Relaxed structures: P3121 GeO2(10-11) on C2/m HgCdO2(11-1)

2 cells of GeO2(10-11) on 3 of HgCdO2(11-1), with [2-1-1-3] along [011]; the film is strained by +1.8% and −2.7% in the plane and +0.4% along its normal. The learned potential PET-MAD placed the film on the substrate, for up to three pairs of terminations. DFT then relaxed up to 6 Å on each side of the interface, with the rest of the substrate held and the rest of the film rigid, and the same atoms of each slab alone.

The interface (24 Cd, 36 Ge, 24 Hg and 120 O atoms), relaxed in r2SCAN+rVV10:
204
Lattice="3.1272 6.6349 0 -7.2888 6.6349 0 0 0 56" pbc="T T F"
O -5.101 5.25 7.257
O -1.629 5.25 7.257
O 1.843 5.25 7.257
Hg -5.25 7.175 7.628
Hg -1.778 7.175 7.628
Hg 1.694 7.175 7.628
Cd -3.352 3.952 7.755
Cd 0.12 3.952 7.755
Cd -3.696 10.587 7.755
O -1.594 2.471 8.062
O -5.411 9.106 8.062
O -1.939 9.106 8.062
O -3.344 4.143 10.029
O 0.128 4.143 10.029
O -3.689 10.778 10.029
Cd -1.611 2.713 10.424
Cd -5.427 9.348 10.424
Cd -1.955 9.348 10.424
Hg -3.518 6.043 10.499
Hg -0.046 6.043 10.499
Hg -3.863 12.678 10.499
O 0.124 1.307 10.966
O -3.693 7.942 10.966
O -0.221 7.942 10.966
O -1.609 3.066 12.7
O -5.426 9.7 12.7
O -1.954 9.7 12.7
Cd 0.129 1.651 13.263
Hg -5.252 4.968 13.263
Hg -1.779 4.968 13.263
Hg 1.692 4.968 13.263
Cd -3.688 8.286 13.263
Cd -0.216 8.286 13.263
O -5.422 6.871 13.827
O -1.95 6.871 13.827
O 1.522 6.871 13.827
O 0.136 2.072 15.533
O -3.681 8.707 15.533
O -0.209 8.707 15.533
Hg -3.507 3.974 16.096
Hg -0.035 3.974 16.096
Cd -5.415 7.292 16.096
Cd -1.943 7.292 16.096
Cd 1.529 7.292 16.096
Hg -3.852 10.609 16.096
O -3.677 5.877 16.659
O -0.205 5.877 16.659
O -4.022 12.512 16.659
O -5.408 7.713 18.365
O -1.936 7.713 18.365
O 1.536 7.713 18.365
Hg -1.762 2.981 18.929
Cd -3.671 6.298 18.929
Cd -0.198 6.298 18.929
Hg -5.579 9.616 18.929
Hg -2.107 9.616 18.929
Cd -4.015 12.933 18.929
O -1.933 4.883 19.492
O 1.539 4.883 19.492
O -2.277 11.518 19.492
O -7.136 6.72 21.198
O -3.664 6.72 21.198
O -0.192 6.72 21.198
Hg -0.017 1.987 21.761
Cd -5.398 5.305 21.761
Cd -1.926 5.305 21.761
Cd 1.546 5.305 21.761
Hg -3.834 8.622 21.761
Hg -0.362 8.622 21.761
O -3.66 3.89 22.325
O -0.188 3.89 22.325
O -4.005 10.525 22.325
O -5.363 5.74 24.033
O 1.538 5.656 24.035
O -1.899 5.649 24.069
Hg -2.071 7.558 24.541
Cd -0.178 4.215 24.579
Cd -3.66 4.291 24.559
Hg 1.361 7.528 24.597
Hg -5.548 7.618 24.642
Cd -3.987 10.932 24.561
O -2.227 9.475 24.987
O -1.959 2.783 25.131
O -5.742 9.511 25.184
O -3.813 11.437 26.774
O -3.665 4.54 26.912
O -0.164 4.458 26.874
Cd -2.291 9.78 27.227
Cd -1.994 3.233 27.31
Hg -3.854 6.496 27.282
O -4.017 8.441 27.48
Cd -5.576 10.019 27.466
Hg -0.356 6.294 27.59
Hg 3.027 6.55 27.615
O -0.679 8.201 28.197
O -0.73 1.735 28.376
O 1.78 5.188 29.135
O -1.861 9.921 29.481
O -1.81 6.441 29.762
O -5.1 6.4 29.918
O -5.303 9.284 29.857
O -1.173 3.768 30.01
Ge -1.227 8.207 29.997
Ge -1.199 1.989 30.081
Ge -5.078 4.705 30.533
Ge -5.076 10.938 30.524
O 0.402 8.103 30.701
Ge -5.615 7.85 30.815
Ge -1.946 5.102 30.886
O -0.059 1.076 31.021
O -3.494 11.167 31.309
O -3.558 4.604 31.35
O -2.112 8.289 31.585
O 1.244 4.565 31.953
O -4.977 8.415 32.335
O -1.315 5.459 32.468
O -1.38 2.733 33.163
O -5.202 5.937 33.219
Ge -1.706 8.278 33.274
Ge 1.873 4.964 33.541
O 2.343 6.638 33.734
Ge -1.07 4.342 33.788
Ge -4.724 7.516 33.804
O -1.359 9.926 33.765
O -0.305 7.436 33.894
O -4.077 10.637 34.118
O -3.037 7.627 34.23
Ge 1.322 7.991 34.158
Ge -2.427 11.196 34.229
O 0.511 4.477 34.515
O -2.119 4.72 35.117
O -5.764 8.037 35.117
O -1.548 1.886 35.82
O -5.192 5.204 35.82
O 1.738 5.888 36.586
O -1.906 9.205 36.586
Ge -1.698 4.895 36.804
Ge -5.343 8.213 36.804
O -1.271 6.559 37.109
O -4.915 9.877 37.109
Ge 2.033 7.51 37.168
Ge -1.612 10.827 37.168
O -0.325 3.961 37.344
O -3.97 7.279 37.344
Ge 1.314 4.53 37.591
Ge -2.33 7.847 37.591
O -3.089 4.372 37.715
O -6.734 7.689 37.715
O 1.032 7.889 38.538
O -2.612 11.206 38.538
O 1.604 5.055 39.241
O -2.04 8.373 39.241
O -1.881 5.739 40.006
O -5.526 9.057 40.006
Ge 1.454 8.064 40.224
Ge -2.191 11.382 40.224
O -1.247 3.094 40.53
O -4.891 6.411 40.53
Ge -1.587 7.361 40.589
Ge -5.232 10.679 40.589
O -0.301 0.495 40.764
O -3.945 3.813 40.764
Ge -2.305 4.381 41.012
Ge -5.95 7.699 41.012
O 0.063 7.541 41.136
O -3.582 10.858 41.136
O 1.057 4.423 41.959
O -2.587 7.74 41.959
O -2.016 4.907 42.662
O -5.66 8.224 42.662
O -1.857 2.273 43.427
O -5.501 5.591 43.427
Ge 1.493 4.661 43.616
Ge -2.152 7.978 43.616
O 1.837 6.333 43.84
O -1.808 9.651 43.84
Ge -1.699 3.888 44.027
Ge -5.343 7.205 44.027
O -0.832 7.048 44.252
O -4.476 10.365 44.252
Ge 0.839 7.592 44.518
Ge -2.806 10.909 44.518
O 0.041 4.148 44.659
O -3.603 7.465 44.659
O -2.813 4.357 45.245
O -6.458 7.674 45.245
O 1.129 8.316 46.058
O -2.515 11.634 46.058
O 1.193 5.786 46.516
O -2.451 9.104 46.516
Ge 0.442 4.27 46.618
Ge -3.202 7.587 46.618
Ge -2.559 4.62 46.977
O -2.115 6.32 46.971
Ge -6.204 7.937 46.977
O -5.759 9.638 46.971
O -1.029 3.91 47.437
O -4.673 7.227 47.437
Ge 1.21 7.298 47.571
Ge -2.435 10.615 47.571
O -0.189 0.798 47.98
O -3.834 4.115 47.98
O 0.055 7.461 48.729
O -3.589 10.778 48.729

The strained slab of P3121 GeO2(10-11) alone (36 Ge and 72 O atoms), relaxed in r2SCAN+rVV10:
108
Lattice="3.1272 6.6349 0 -7.2888 6.6349 0 0 0 33.6" pbc="T T F"
O 0.017 8.293 7.218
O 1.797 6.275 7.301
O -5.236 9.922 7.618
O -1.556 5.998 7.739
Ge -1.512 1.389 8.122
O -1.161 3.203 8.162
Ge 2.292 4.939 8.252
O -4.557 7.165 8.302
Ge -0.86 7.427 8.463
O 0.178 1.126 8.676
Ge -1.977 4.608 8.705
Ge -5.6 8.579 8.658
O -3.739 4.447 8.784
O -3.312 11.451 8.825
Ge -4.953 5.642 9.012
O 0.601 7.449 9.516
O -2.068 8.14 9.552
O 1.362 4.768 9.739
O -1.534 5.256 10.308
O -5.205 8.868 10.365
O -5.063 6.038 10.952
O -1.397 2.675 11.089
Ge -1.685 8.31 11.244
Ge 1.885 5.003 11.368
O -1.308 10.012 11.543
Ge -4.759 7.772 11.604
Ge -1.081 4.283 11.671
O 2.375 6.641 11.71
O -3.988 10.736 11.887
O -0.411 7.434 12.045
O -3.111 7.778 12.128
Ge 1.269 7.945 12.052
Ge -2.357 11.266 12.082
O 0.539 4.439 12.315
O -2.112 4.726 12.992
O -5.756 8.043 12.992
O -1.54 1.893 13.695
O -5.185 5.21 13.695
O 1.746 5.894 14.461
O -1.898 9.212 14.461
Ge -1.691 4.901 14.679
Ge -5.335 8.219 14.679
O -1.264 6.566 14.985
Ge 2.04 7.516 15.044
O -4.908 9.883 14.985
Ge -1.604 10.833 15.044
O -0.318 3.967 15.219
O -3.962 7.285 15.219
Ge 1.322 4.536 15.467
Ge -2.323 7.854 15.467
O -3.082 4.378 15.591
O -6.726 7.696 15.591
O 1.04 7.895 16.413
O -2.604 11.212 16.413
O 1.612 5.061 17.116
O -2.033 8.379 17.116
O -1.874 5.746 17.882
O -5.518 9.063 17.882
Ge 1.461 8.07 18.1
Ge -2.183 11.388 18.1
O -1.239 3.1 18.405
O -4.883 6.417 18.405
Ge -1.58 7.367 18.465
Ge -5.224 10.685 18.465
O -0.293 0.501 18.64
O -3.938 3.819 18.64
Ge -2.298 4.388 18.887
Ge -5.942 7.705 18.887
O 0.07 7.547 19.012
O -3.574 10.864 19.012
O 1.065 4.429 19.834
O -2.58 7.746 19.834
O -2.008 4.913 20.537
O -5.652 8.23 20.537
O -1.849 2.28 21.303
O -5.494 5.597 21.303
Ge 1.5 4.667 21.491
Ge -2.144 7.985 21.491
O 1.844 6.34 21.715
O -1.8 9.657 21.715
Ge -1.691 3.894 21.903
Ge -5.336 7.212 21.903
O -0.824 7.054 22.127
O -4.469 10.371 22.127
Ge 0.846 7.598 22.393
Ge -2.798 10.915 22.393
O 0.049 4.154 22.534
O -3.596 7.472 22.534
O -2.806 4.363 23.12
O -6.45 7.681 23.12
O 1.137 8.322 23.933
O -2.508 11.64 23.933
O 1.201 5.792 24.392
O -2.444 9.11 24.392
Ge 0.45 4.276 24.494
Ge -3.195 7.593 24.494
O -2.107 6.327 24.846
O -5.752 9.644 24.846
Ge -2.552 4.626 24.852
Ge -6.196 7.944 24.852
O -1.022 3.916 25.312
O -4.666 7.234 25.312
Ge 1.217 7.304 25.446
Ge -2.427 10.622 25.446
O -0.182 0.804 25.855
O -3.826 4.121 25.855
O 0.063 7.467 26.604
O -3.582 10.785 26.604
